Relaxed structures from a DFT study of Cl at the Σ3 (112)[1-10] symmetric tilt grain boundary in fcc Rh

They can include metastable forms and reference structures, such as a clean host or a free molecule. Learned potentials proposed many of the starting structures, and made any amorphous part.

A bicrystal and its third vector (ClRh127), relaxed in r2SCAN:
128
Lattice="5.3749 6.5829 -0.0063 -5.3749 6.5829 -0.0087 0.0055 -0.0287 25.2825" pbc="T T T"
Rh 0.673 1.582 0.533
Rh -2.017 8.166 0.533
Rh 0.672 8.166 0.534
Rh 3.357 8.166 0.533
Rh 2.013 6.035 1.348
Rh -3.358 6.034 1.354
Rh -0.672 6.04 1.358
Rh 4.702 6.037 1.354
Rh -2.014 3.814 1.977
Rh 0.67 3.813 1.968
Rh -2.016 10.397 1.97
Rh 0.672 10.397 1.968
Rh -0.672 1.641 2.82
Rh -3.361 8.229 2.805
Rh -0.672 8.227 2.811
Rh 2.017 8.229 2.814
Rh -4.705 6.024 3.647
Rh -2.018 6.026 3.658
Rh 0.673 6.026 3.652
Rh 3.36 6.024 3.651
Rh -0.672 3.834 4.34
Rh 2.016 3.833 4.331
Rh -0.672 10.419 4.334
Rh 2.016 10.417 4.332
Rh 0.671 1.649 5.15
Rh -2.015 8.236 5.147
Rh 0.672 8.236 5.149
Rh 3.36 8.232 5.151
Rh -3.353 6.039 5.946
Rh 2.009 6.038 5.941
Rh -0.673 6.046 5.968
Rh 4.703 6.041 5.968
Rh -2.018 3.837 6.67
Rh 0.672 3.836 6.661
Rh -2.012 10.42 6.658
Rh 0.669 10.418 6.656
Rh -0.674 1.634 7.49
Rh -3.358 8.227 7.462
Rh -0.672 8.217 7.471
Rh 2.016 8.224 7.475
Rh -4.704 6.03 8.268
Rh -2.024 6.04 8.292
Rh 0.672 6.038 8.28
Rh 3.361 6.033 8.287
Rh -0.675 3.854 8.98
Rh 2.035 3.872 8.973
Rh -0.671 10.426 8.963
Rh 1.997 10.446 8.975
Rh 0.7 1.705 9.769
Rh -2.009 8.228 9.807
Rh 0.671 8.212 9.805
Rh 3.335 8.253 9.781
Rh 2.003 6.056 10.645
Rh -3.368 6.069 10.69
Rh -0.695 6.051 10.673
Rh -2.008 3.828 11.282
Rh 0.676 3.852 11.269
Cl 4.947 6.183 11.27
Rh -2.03 10.389 11.267
Rh 0.692 10.352 11.278
Rh -0.657 1.758 12.141
Rh -3.34 8.313 12.117
Rh -0.667 8.274 12.109
Rh 2.027 8.266 12.106
Rh -3.342 4.924 13.2
Rh -0.664 4.942 13.195
Rh 2.027 4.943 13.177
Rh -0.659 11.463 13.225
Rh -4.678 7.092 14.017
Rh -2.005 7.077 13.989
Rh 0.682 7.078 13.987
Rh 3.365 7.085 14.012
Rh -0.662 2.717 14.646
Rh 2.028 2.717 14.635
Rh 2.025 9.29 14.633
Rh -0.661 9.285 14.65
Rh -2.004 4.885 15.484
Rh 0.683 4.887 15.473
Rh 3.367 4.88 15.494
Rh 0.691 11.461 15.497
Rh -3.347 7.08 16.297
Rh -0.661 7.079 16.299
Rh 2.025 7.078 16.303
Rh 4.713 7.082 16.307
Rh -2.006 2.69 17.006
Rh 0.682 2.692 16.998
Rh -2.004 9.272 17.001
Rh 0.682 9.27 17.002
Rh -3.348 4.876 17.822
Rh -0.662 4.875 17.816
Rh 2.025 4.875 17.813
Rh -0.662 11.46 17.816
Rh -4.69 7.071 18.609
Rh -2.005 7.071 18.613
Rh 0.683 7.069 18.612
Rh 3.368 7.071 18.616
Rh -0.661 2.692 19.333
Rh 2.026 2.692 19.327
Rh -0.661 9.273 19.33
Rh 2.026 9.274 19.328
Rh -2.003 4.885 20.14
Rh 0.681 4.884 20.135
Rh 3.369 4.885 20.142
Rh 0.683 11.468 20.134
Rh -3.347 7.072 20.938
Rh -0.66 7.071 20.947
Rh 2.025 7.071 20.947
Rh 4.713 7.07 20.945
Rh -2.004 2.677 21.644
Rh 0.682 2.677 21.637
Rh -2.005 9.259 21.638
Rh 0.683 9.26 21.637
Rh -3.349 4.88 22.472
Rh -0.661 4.88 22.473
Rh 2.028 4.88 22.467
Rh -0.661 11.463 22.467
Rh -4.692 7.05 23.3
Rh -2.004 7.049 23.312
Rh 0.682 7.049 23.311
Rh 3.37 7.049 23.309
Rh -0.661 2.689 23.943
Rh 2.026 2.689 23.936
Rh -0.661 9.272 23.935
Rh 2.026 9.273 23.935
Rh 0.682 4.818 24.748
Rh 0.684 11.401 24.747
Rh -2.004 4.818 24.754
Rh 3.369 4.818 24.756

A bicrystal and its third vector (ClRh31), relaxed in r2SCAN:
32
Lattice="2.6874 0 0 0 6.5829 -0.0006 -0.0003 -0.0025 25.4099" pbc="T T T"
Rh 0.68 1.565 0.527
Rh 2.023 6.022 1.346
Rh 0.68 3.799 1.958
Rh 2.023 1.627 2.806
Rh 0.68 6.01 3.648
Rh 2.024 3.815 4.32
Rh 0.68 1.639 5.152
Rh 2.023 6.033 5.934
Rh 0.68 3.824 6.639
Rh 2.023 1.611 7.495
Rh 0.68 6.008 8.244
Rh 2.023 3.851 8.943
Rh 0.68 1.694 9.797
Rh 0.679 3.946 11.231
Cl 2.02 6.303 11.323
Rh 2.022 1.928 12.235
Rh 2.022 4.921 13.31
Rh 0.678 0.575 14.129
Rh 2.022 2.757 14.774
Rh 0.678 4.927 15.604
Rh 2.022 0.535 16.423
Rh 0.678 2.734 17.129
Rh 2.022 4.921 17.934
Rh 0.678 0.533 18.731
Rh 2.022 2.737 19.453
Rh 0.679 4.928 20.258
Rh 2.022 0.532 21.066
Rh 0.679 2.717 21.762
Rh 2.022 4.923 22.589
Rh 0.679 0.51 23.432
Rh 2.022 2.732 24.06
Rh 0.679 4.858 24.869
